Relaxed surfaces of RuGe (P213)

Miller indices refer to the conventional cell with roughly a = 4.9 Å. A slab's termination, or an adsorbate's site, needn't be the most stable one. Unless it was free, the lattice is the bulk crystal's, which may come from another functional.

A (210) slab (16 Ge and 16 Ru atoms), relaxed in r2SCAN:
32
Lattice="4.854 0 0 0 10.8538 0 0 0 21.6438" pbc="T T F"
Ge 4.193 10.844 7.211
Ge 3.112 2.946 7.49
Ge 0.679 4.671 7.533
Ru 3.042 5.51 7.471
Ru 4.193 8.381 7.623
Ge 1.725 7.646 7.653
Ru 0.586 2.039 7.907
Ru 1.778 10.145 7.881
Ru 3.072 1.39 9.439
Ge 4.083 6.574 9.43
Ru 4.174 4.069 9.566
Ge 3.246 9.404 9.684
Ge 0.775 0.429 9.75
Ge 1.61 3.241 10.043
Ru 0.748 8.421 10.003
Ru 1.812 5.698 10.053
Ge 4.037 2.186 11.601
Ru 3.175 7.86 11.641
Ru 4.239 10.583 11.591
Ge 3.202 4.998 11.894
Ge 0.819 6.877 11.96
Ru 1.747 1.358 12.078
Ru 0.645 4.037 12.205
Ge 1.656 9.706 12.214
Ru 3.013 3.388 13.736
Ru 4.205 6.136 13.763
Ru 1.766 7.9 14.021
Ge 4.152 8.635 13.99
Ge 3.106 0.756 14.111
Ge 0.685 2.481 14.154
Ru 0.615 10.771 14.173
Ge 1.766 5.437 14.433

A (210) slab with O added as an adsorbate (32 Ge, 1 O and 32 Ru atoms), relaxed in r2SCAN with the first 32 atoms held:
65
Lattice="9.708 0 0 0 10.8538 0 0 0 21.6438" pbc="T T F"
Ge 4.193 10.844 5.961
Ge 9.047 10.844 5.961
Ge 3.112 2.946 6.24
Ge 7.966 2.946 6.24
Ru 3.042 5.51 6.221
Ru 7.896 5.51 6.221
Ge 0.679 4.671 6.283
Ge 5.533 4.671 6.283
Ge 1.725 7.646 6.403
Ge 6.579 7.646 6.403
Ru 4.193 8.381 6.373
Ru 9.047 8.381 6.373
Ru 1.778 10.145 6.631
Ru 6.632 10.145 6.631
Ru 0.586 2.039 6.657
Ru 5.44 2.039 6.657
Ru 3.072 1.39 8.189
Ru 7.926 1.39 8.189
Ge 4.083 6.574 8.18
Ge 8.937 6.574 8.18
Ru 4.174 4.069 8.316
Ru 9.028 4.069 8.316
Ge 3.246 9.404 8.434
Ge 8.1 9.404 8.434
Ge 0.775 0.429 8.5
Ge 5.629 0.429 8.5
Ge 1.61 3.241 8.793
Ge 6.464 3.241 8.793
Ru 1.812 5.698 8.803
Ru 6.666 5.698 8.803
Ru 0.748 8.421 8.753
Ru 5.602 8.421 8.753
Ge 4.03 2.19 10.336
Ru 4.243 10.579 10.348
Ru 9.09 10.572 10.348
Ge 8.907 2.18 10.353
Ru 8.023 7.832 10.362
Ru 3.175 7.863 10.395
Ge 3.204 5.002 10.641
Ge 8.068 5.002 10.639
Ge 0.827 6.875 10.711
Ge 5.663 6.866 10.706
Ru 6.605 1.37 10.815
Ru 1.755 1.324 10.924
Ru 0.658 4.044 10.936
Ge 6.527 9.699 10.921
Ru 5.497 4.032 10.964
Ge 1.652 9.711 10.971
Ru 3.035 3.401 12.506
Ru 7.896 3.39 12.48
Ru 4.199 6.138 12.519
Ru 9.069 6.143 12.514
Ge 4.18 8.646 12.742
Ge 8.963 8.645 12.66
Ge 7.997 0.754 12.831
Ru 1.763 7.911 12.771
Ru 6.623 7.882 12.753
Ge 3.327 0.878 12.901
Ge 5.606 2.479 12.924
Ge 0.672 2.57 12.927
Ru 5.564 10.724 12.907
Ru 0.577 10.696 12.986
Ge 1.759 5.443 13.188
Ge 6.631 5.431 13.178
O 2.176 0.077 14.042

A (210) slab with O added as an adsorbate (32 Ge, 1 O and 32 Ru atoms), relaxed in r2SCAN with the first 32 atoms held:
65
Lattice="9.708 0 0 0 10.8538 0 0 0 21.6438" pbc="T T F"
Ge 4.193 10.844 5.961
Ge 9.047 10.844 5.961
Ge 3.112 2.946 6.24
Ge 7.966 2.946 6.24
Ru 3.042 5.51 6.221
Ru 7.896 5.51 6.221
Ge 0.679 4.671 6.283
Ge 5.533 4.671 6.283
Ge 1.725 7.646 6.403
Ge 6.579 7.646 6.403
Ru 4.193 8.381 6.373
Ru 9.047 8.381 6.373
Ru 1.778 10.145 6.631
Ru 6.632 10.145 6.631
Ru 0.586 2.039 6.657
Ru 5.44 2.039 6.657
Ru 3.072 1.39 8.189
Ru 7.926 1.39 8.189
Ge 4.083 6.574 8.18
Ge 8.937 6.574 8.18
Ru 4.174 4.069 8.316
Ru 9.028 4.069 8.316
Ge 3.246 9.404 8.434
Ge 8.1 9.404 8.434
Ge 0.775 0.429 8.5
Ge 5.629 0.429 8.5
Ge 1.61 3.241 8.793
Ge 6.464 3.241 8.793
Ru 1.812 5.698 8.803
Ru 6.666 5.698 8.803
Ru 0.748 8.421 8.753
Ru 5.602 8.421 8.753
Ge 4.028 2.196 10.34
Ge 8.898 2.209 10.342
Ru 4.238 10.572 10.35
Ru 9.057 10.602 10.332
Ru 8.027 7.823 10.356
Ru 3.167 7.859 10.419
Ge 3.174 4.974 10.681
Ge 8.11 5.058 10.651
Ge 0.89 6.913 10.73
Ge 5.653 6.855 10.707
Ru 6.596 1.398 10.797
Ru 1.75 1.31 10.893
Ge 1.611 9.715 10.88
Ge 6.544 9.703 10.916
Ru 0.68 4.023 10.96
Ru 5.487 4.054 10.95
Ru 3.047 3.305 12.537
Ru 7.902 3.431 12.475
Ru 4.198 6.107 12.544
Ru 9.203 6.189 12.518
Ge 4.274 8.607 12.678
Ge 8.908 8.636 12.669
Ge 3.313 0.705 12.792
Ge 7.951 0.833 12.83
Ru 6.643 7.827 12.762
Ge 0.679 2.478 12.929
Ge 5.587 2.501 12.912
Ru 1.802 8.315 12.92
Ru 0.451 10.689 12.928
Ru 5.593 10.731 12.897
Ge 6.623 5.418 13.194
Ge 1.82 5.527 13.214
O 2.215 10.296 13.73

A (210) slab with O added as an adsorbate (32 Ge, 1 O and 32 Ru atoms), relaxed in r2SCAN with the first 32 atoms held:
65
Lattice="9.708 0 0 0 10.8538 0 0 0 21.6438" pbc="T T F"
Ge 4.193 10.844 5.961
Ge 9.047 10.844 5.961
Ge 3.112 2.946 6.24
Ge 7.966 2.946 6.24
Ru 3.042 5.51 6.221
Ru 7.896 5.51 6.221
Ge 0.679 4.671 6.283
Ge 5.533 4.671 6.283
Ge 1.725 7.646 6.403
Ge 6.579 7.646 6.403
Ru 4.193 8.381 6.373
Ru 9.047 8.381 6.373
Ru 1.778 10.145 6.631
Ru 6.632 10.145 6.631
Ru 0.586 2.039 6.657
Ru 5.44 2.039 6.657
Ru 3.072 1.39 8.189
Ru 7.926 1.39 8.189
Ge 4.083 6.574 8.18
Ge 8.937 6.574 8.18
Ru 4.174 4.069 8.316
Ru 9.028 4.069 8.316
Ge 3.246 9.404 8.434
Ge 8.1 9.404 8.434
Ge 0.775 0.429 8.5
Ge 5.629 0.429 8.5
Ge 1.61 3.241 8.793
Ge 6.464 3.241 8.793
Ru 1.812 5.698 8.803
Ru 6.666 5.698 8.803
Ru 0.748 8.421 8.753
Ru 5.602 8.421 8.753
Ge 4.05 2.2 10.338
Ge 8.906 2.184 10.341
Ru 8.015 7.842 10.344
Ru 4.234 10.587 10.343
Ru 3.14 7.863 10.425
Ru 9.086 10.571 10.362
Ge 3.187 4.996 10.658
Ge 8.076 5.011 10.651
Ge 0.856 6.89 10.713
Ge 5.661 6.863 10.715
Ru 1.76 1.371 10.832
Ru 6.617 1.365 10.817
Ge 1.676 9.749 10.91
Ge 6.509 9.706 10.94
Ru 0.653 4.032 10.959
Ru 5.502 4.051 10.968
Ru 3.008 3.399 12.503
Ru 7.903 3.377 12.484
Ru 4.176 6.137 12.526
Ru 9.13 6.164 12.503
Ge 8.917 8.652 12.558
Ge 4.229 8.639 12.662
Ge 8.047 0.745 12.826
Ge 3.231 0.829 12.803
Ru 6.621 7.866 12.775
Ge 0.677 2.433 12.917
Ge 5.575 2.483 12.898
Ru 5.528 10.768 12.925
Ru 1.827 8.012 12.98
Ru 0.719 10.621 13.008
Ge 6.644 5.425 13.19
Ge 1.755 5.466 13.269
O 1.439 9.318 14.239

A (210) slab with S added as an adsorbate (32 Ge, 32 Ru and 1 S atoms), relaxed in r2SCAN with the first 32 atoms held:
65
Lattice="9.708 0 0 0 10.8538 0 0 0 21.6438" pbc="T T F"
Ge 4.193 10.844 5.961
Ge 9.047 10.844 5.961
Ge 3.112 2.946 6.24
Ge 7.966 2.946 6.24
Ru 3.042 5.51 6.221
Ru 7.896 5.51 6.221
Ge 0.679 4.671 6.283
Ge 5.533 4.671 6.283
Ge 1.725 7.646 6.403
Ge 6.579 7.646 6.403
Ru 4.193 8.381 6.373
Ru 9.047 8.381 6.373
Ru 1.778 10.145 6.631
Ru 6.632 10.145 6.631
Ru 0.586 2.039 6.657
Ru 5.44 2.039 6.657
Ru 3.072 1.39 8.189
Ru 7.926 1.39 8.189
Ge 4.083 6.574 8.18
Ge 8.937 6.574 8.18
Ru 4.174 4.069 8.316
Ru 9.028 4.069 8.316
Ge 3.246 9.404 8.434
Ge 8.1 9.404 8.434
Ge 0.775 0.429 8.5
Ge 5.629 0.429 8.5
Ge 1.61 3.241 8.793
Ge 6.464 3.241 8.793
Ru 1.812 5.698 8.803
Ru 6.666 5.698 8.803
Ru 0.748 8.421 8.753
Ru 5.602 8.421 8.753
Ge 4.053 2.18 10.348
Ge 8.903 2.2 10.335
Ru 9.088 10.587 10.341
Ru 3.168 7.845 10.355
Ru 7.998 7.865 10.41
Ru 4.235 10.571 10.355
Ge 3.221 5.012 10.646
Ge 8.05 5.007 10.655
Ge 0.807 6.872 10.713
Ge 5.712 6.887 10.714
Ru 1.758 1.371 10.814
Ru 6.616 1.369 10.833
Ge 1.661 9.71 10.94
Ru 0.646 4.049 10.958
Ru 5.506 4.033 10.958
Ge 6.518 9.728 10.968
Ru 3.042 3.393 12.485
Ru 7.871 3.399 12.501
Ru 9.062 6.126 12.528
Ru 4.262 6.158 12.503
Ge 4.093 8.659 12.6
Ge 9.061 8.632 12.682
Ge 3.151 0.754 12.836
Ge 8.07 0.819 12.798
Ru 1.782 7.879 12.769
Ge 0.717 2.493 12.899
Ge 5.536 2.463 12.917
Ru 0.665 10.771 12.914
Ru 6.657 7.963 12.985
Ru 5.52 10.691 13.014
Ge 1.782 5.436 13.195
Ge 6.625 5.456 13.244
S 6.286 9.364 14.631

A (210) slab with S added as an adsorbate (32 Ge, 32 Ru and 1 S atoms), relaxed in r2SCAN with the first 32 atoms held:
65
Lattice="9.708 0 0 0 10.8538 0 0 0 21.6438" pbc="T T F"
Ge 4.193 10.844 5.961
Ge 9.047 10.844 5.961
Ge 3.112 2.946 6.24
Ge 7.966 2.946 6.24
Ru 3.042 5.51 6.221
Ru 7.896 5.51 6.221
Ge 0.679 4.671 6.283
Ge 5.533 4.671 6.283
Ge 1.725 7.646 6.403
Ge 6.579 7.646 6.403
Ru 4.193 8.381 6.373
Ru 9.047 8.381 6.373
Ru 1.778 10.145 6.631
Ru 6.632 10.145 6.631
Ru 0.586 2.039 6.657
Ru 5.44 2.039 6.657
Ru 3.072 1.39 8.189
Ru 7.926 1.39 8.189
Ge 4.083 6.574 8.18
Ge 8.937 6.574 8.18
Ru 4.174 4.069 8.316
Ru 9.028 4.069 8.316
Ge 3.246 9.404 8.434
Ge 8.1 9.404 8.434
Ge 0.775 0.429 8.5
Ge 5.629 0.429 8.5
Ge 1.61 3.241 8.793
Ge 6.464 3.241 8.793
Ru 1.812 5.698 8.803
Ru 6.666 5.698 8.803
Ru 0.748 8.421 8.753
Ru 5.602 8.421 8.753
Ge 4.048 2.186 10.34
Ru 4.259 10.581 10.343
Ru 9.098 10.571 10.339
Ge 8.881 2.168 10.355
Ru 8.068 7.816 10.399
Ru 3.163 7.866 10.381
Ge 3.203 4.99 10.617
Ge 8.073 5.026 10.645
Ge 0.789 6.867 10.738
Ge 5.692 6.901 10.71
Ru 1.759 1.349 10.808
Ru 6.61 1.377 10.859
Ru 5.503 4.051 10.933
Ru 0.629 3.991 10.959
Ge 1.647 9.703 10.976
Ge 6.551 9.706 10.976
Ru 3.04 3.38 12.454
Ru 7.761 3.453 12.525
Ru 4.191 6.15 12.475
Ru 9.104 5.96 12.653
Ge 4.15 8.639 12.711
Ge 9.009 8.574 12.748
Ge 3.116 0.719 12.827
Ru 1.754 7.909 12.776
Ru 6.622 7.897 12.79
Ge 7.959 0.81 12.923
Ge 5.474 2.477 12.905
Ru 0.595 10.792 12.938
Ru 5.473 10.759 12.928
Ge 0.754 2.496 13.017
Ge 1.863 5.447 13.155
Ge 6.476 5.468 13.183
S 9.134 4.16 14.242

A (210) slab (32 Ge and 32 Ru atoms), relaxed in HSE06+D4 with the first 32 atoms held:
64
Lattice="9.708 0 0 0 10.8538 0 0 0 21.6438" pbc="T T F"
Ge 4.193 10.844 5.961
Ge 9.047 10.844 5.961
Ge 3.112 2.946 6.24
Ge 7.966 2.946 6.24
Ru 3.042 5.51 6.221
Ru 7.896 5.51 6.221
Ge 0.679 4.671 6.283
Ge 5.533 4.671 6.283
Ge 1.725 7.646 6.403
Ge 6.579 7.646 6.403
Ru 4.193 8.381 6.373
Ru 9.047 8.381 6.373
Ru 1.778 10.145 6.631
Ru 6.632 10.145 6.631
Ru 0.586 2.039 6.657
Ru 5.44 2.039 6.657
Ru 3.072 1.39 8.189
Ru 7.926 1.39 8.189
Ge 4.083 6.574 8.18
Ge 8.937 6.574 8.18
Ru 4.174 4.069 8.316
Ru 9.028 4.069 8.316
Ge 3.246 9.404 8.434
Ge 8.1 9.404 8.434
Ge 0.775 0.429 8.5
Ge 5.629 0.429 8.5
Ge 1.61 3.241 8.793
Ge 6.464 3.241 8.793
Ru 1.812 5.698 8.803
Ru 6.666 5.698 8.803
Ru 0.748 8.421 8.753
Ru 5.602 8.421 8.753
Ge 4.051 2.181 10.293
Ge 8.905 2.181 10.293
Ru 3.167 7.848 10.333
Ru 8.021 7.848 10.333
Ru 4.231 10.579 10.318
Ru 9.085 10.579 10.318
Ge 3.234 4.997 10.575
Ge 8.088 4.997 10.575
Ge 0.817 6.879 10.663
Ge 5.671 6.879 10.663
Ru 1.76 1.335 10.764
Ru 6.614 1.335 10.764
Ru 0.651 4.025 10.932
Ru 5.505 4.025 10.932
Ge 1.654 9.697 10.905
Ge 6.508 9.697 10.905
Ru 3.025 3.398 12.401
Ru 7.879 3.398 12.401
Ru 4.189 6.135 12.45
Ru 9.043 6.135 12.45
Ge 4.126 8.647 12.585
Ge 8.98 8.647 12.585
Ge 3.141 0.718 12.709
Ge 7.995 0.718 12.709
Ru 1.742 7.91 12.707
Ru 6.596 7.91 12.707
Ge 0.745 2.426 12.782
Ge 5.599 2.426 12.782
Ru 0.623 10.768 12.88
Ru 5.477 10.768 12.88
Ge 1.769 5.441 13.014
Ge 6.623 5.441 13.014

A (210) slab with O added as an adsorbate (32 Ge, 1 O and 32 Ru atoms), relaxed in HSE06+D4 with the first 32 atoms held:
65
Lattice="9.708 0 0 0 10.8538 0 0 0 21.6438" pbc="T T F"
Ge 4.193 10.844 5.961
Ge 9.047 10.844 5.961
Ge 3.112 2.946 6.24
Ge 7.966 2.946 6.24
Ru 3.042 5.51 6.221
Ru 7.896 5.51 6.221
Ge 0.679 4.671 6.283
Ge 5.533 4.671 6.283
Ge 1.725 7.646 6.403
Ge 6.579 7.646 6.403
Ru 4.193 8.381 6.373
Ru 9.047 8.381 6.373
Ru 1.778 10.145 6.631
Ru 6.632 10.145 6.631
Ru 0.586 2.039 6.657
Ru 5.44 2.039 6.657
Ru 3.072 1.39 8.189
Ru 7.926 1.39 8.189
Ge 4.083 6.574 8.18
Ge 8.937 6.574 8.18
Ru 4.174 4.069 8.316
Ru 9.028 4.069 8.316
Ge 3.246 9.404 8.434
Ge 8.1 9.404 8.434
Ge 0.775 0.429 8.5
Ge 5.629 0.429 8.5
Ge 1.61 3.241 8.793
Ge 6.464 3.241 8.793
Ru 1.812 5.698 8.803
Ru 6.666 5.698 8.803
Ru 0.748 8.421 8.753
Ru 5.602 8.421 8.753
Ge 4.045 2.196 10.281
Ge 8.903 2.203 10.287
Ru 8.029 7.819 10.301
Ru 4.231 10.564 10.327
Ru 9.048 10.591 10.314
Ru 3.147 7.86 10.388
Ge 3.209 4.969 10.616
Ge 8.135 5.043 10.584
Ru 6.601 1.379 10.741
Ge 0.878 6.897 10.667
Ge 5.658 6.854 10.663
Ru 1.754 1.277 10.827
Ge 1.599 9.709 10.819
Ru 0.686 4.004 10.935
Ru 5.504 4.052 10.922
Ge 6.544 9.7 10.862
Ru 3.072 3.29 12.438
Ru 7.903 3.437 12.403
Ru 9.183 6.194 12.448
Ru 4.178 6.132 12.481
Ge 4.285 8.629 12.537
Ge 8.926 8.663 12.497
Ge 3.339 0.671 12.656
Ge 7.967 0.795 12.698
Ru 6.656 7.854 12.696
Ge 0.755 2.431 12.804
Ge 5.619 2.471 12.79
Ru 1.817 8.356 12.864
Ru 0.473 10.709 12.898
Ru 5.612 10.736 12.855
Ge 6.646 5.438 13.03
Ge 1.803 5.504 13.046
O 2.259 10.265 13.617

A (210) slab with S added as an adsorbate (32 Ge, 32 Ru and 1 S atoms), relaxed in HSE06+D4 with the first 32 atoms held:
65
Lattice="9.708 0 0 0 10.8538 0 0 0 21.6438" pbc="T T F"
Ge 4.193 10.844 5.961
Ge 9.047 10.844 5.961
Ge 3.112 2.946 6.24
Ge 7.966 2.946 6.24
Ru 3.042 5.51 6.221
Ru 7.896 5.51 6.221
Ge 0.679 4.671 6.283
Ge 5.533 4.671 6.283
Ge 1.725 7.646 6.403
Ge 6.579 7.646 6.403
Ru 4.193 8.381 6.373
Ru 9.047 8.381 6.373
Ru 1.778 10.145 6.631
Ru 6.632 10.145 6.631
Ru 0.586 2.039 6.657
Ru 5.44 2.039 6.657
Ru 3.072 1.39 8.189
Ru 7.926 1.39 8.189
Ge 4.083 6.574 8.18
Ge 8.937 6.574 8.18
Ru 4.174 4.069 8.316
Ru 9.028 4.069 8.316
Ge 3.246 9.404 8.434
Ge 8.1 9.404 8.434
Ge 0.775 0.429 8.5
Ge 5.629 0.429 8.5
Ge 1.61 3.241 8.793
Ge 6.464 3.241 8.793
Ru 1.812 5.698 8.803
Ru 6.666 5.698 8.803
Ru 0.748 8.421 8.753
Ru 5.602 8.421 8.753
Ge 4.059 2.185 10.284
Ge 8.91 2.198 10.278
Ru 3.164 7.839 10.309
Ru 4.219 10.576 10.323
Ru 9.079 10.582 10.32
Ru 7.994 7.858 10.365
Ge 3.247 5.007 10.586
Ge 8.079 4.996 10.593
Ge 0.809 6.865 10.661
Ge 5.704 6.878 10.656
Ru 1.77 1.346 10.758
Ru 6.623 1.347 10.775
Ru 0.652 4.034 10.933
Ru 5.513 4.022 10.93
Ge 1.658 9.7 10.881
Ge 6.501 9.718 10.882
Ru 3.052 3.393 12.415
Ru 7.871 3.401 12.432
Ru 4.253 6.17 12.437
Ru 9.039 6.142 12.464
Ge 9.058 8.648 12.548
Ge 4.077 8.669 12.503
Ge 3.173 0.72 12.7
Ge 8.091 0.775 12.663
Ru 1.774 7.889 12.702
Ge 0.773 2.438 12.773
Ge 5.567 2.42 12.793
Ru 6.649 7.955 12.889
Ru 5.516 10.675 12.93
Ru 0.676 10.761 12.871
Ge 1.774 5.434 13.023
Ge 6.604 5.45 13.09
S 6.326 9.363 14.488

A (210) slab with S added as an adsorbate (32 Ge, 32 Ru and 1 S atoms), relaxed in HSE06+D4 with the first 32 atoms held:
65
Lattice="9.708 0 0 0 10.8538 0 0 0 21.6438" pbc="T T F"
Ge 4.193 10.844 5.961
Ge 9.047 10.844 5.961
Ge 3.112 2.946 6.24
Ge 7.966 2.946 6.24
Ru 3.042 5.51 6.221
Ru 7.896 5.51 6.221
Ge 0.679 4.671 6.283
Ge 5.533 4.671 6.283
Ge 1.725 7.646 6.403
Ge 6.579 7.646 6.403
Ru 4.193 8.381 6.373
Ru 9.047 8.381 6.373
Ru 1.778 10.145 6.631
Ru 6.632 10.145 6.631
Ru 0.586 2.039 6.657
Ru 5.44 2.039 6.657
Ru 3.072 1.39 8.189
Ru 7.926 1.39 8.189
Ge 4.083 6.574 8.18
Ge 8.937 6.574 8.18
Ru 4.174 4.069 8.316
Ru 9.028 4.069 8.316
Ge 3.246 9.404 8.434
Ge 8.1 9.404 8.434
Ge 0.775 0.429 8.5
Ge 5.629 0.429 8.5
Ge 1.61 3.241 8.793
Ge 6.464 3.241 8.793
Ru 1.812 5.698 8.803
Ru 6.666 5.698 8.803
Ru 0.748 8.421 8.753
Ru 5.602 8.421 8.753
Ge 4.051 2.187 10.282
Ge 8.895 2.171 10.295
Ru 3.16 7.849 10.333
Ru 8.054 7.818 10.345
Ru 4.24 10.579 10.323
Ru 9.092 10.571 10.32
Ge 3.239 4.997 10.563
Ge 8.097 5.014 10.566
Ge 0.791 6.88 10.684
Ge 5.689 6.895 10.665
Ru 1.747 1.348 10.754
Ru 6.619 1.352 10.783
Ru 0.642 3.984 10.918
Ru 5.511 4.041 10.904
Ge 1.647 9.692 10.914
Ge 6.539 9.696 10.916
Ru 3.057 3.365 12.366
Ru 7.804 3.442 12.418
Ru 4.196 6.141 12.431
Ru 9.088 5.968 12.547
Ge 4.137 8.635 12.591
Ge 8.998 8.579 12.609
Ge 3.157 0.687 12.666
Ge 8.032 0.774 12.743
Ru 1.745 7.909 12.715
Ru 6.613 7.908 12.729
Ge 5.525 2.426 12.765
Ge 0.773 2.48 12.931
Ru 0.632 10.788 12.892
Ru 5.488 10.751 12.89
Ge 1.853 5.442 12.997
Ge 6.511 5.456 13.021
S 9.175 4.159 14.107
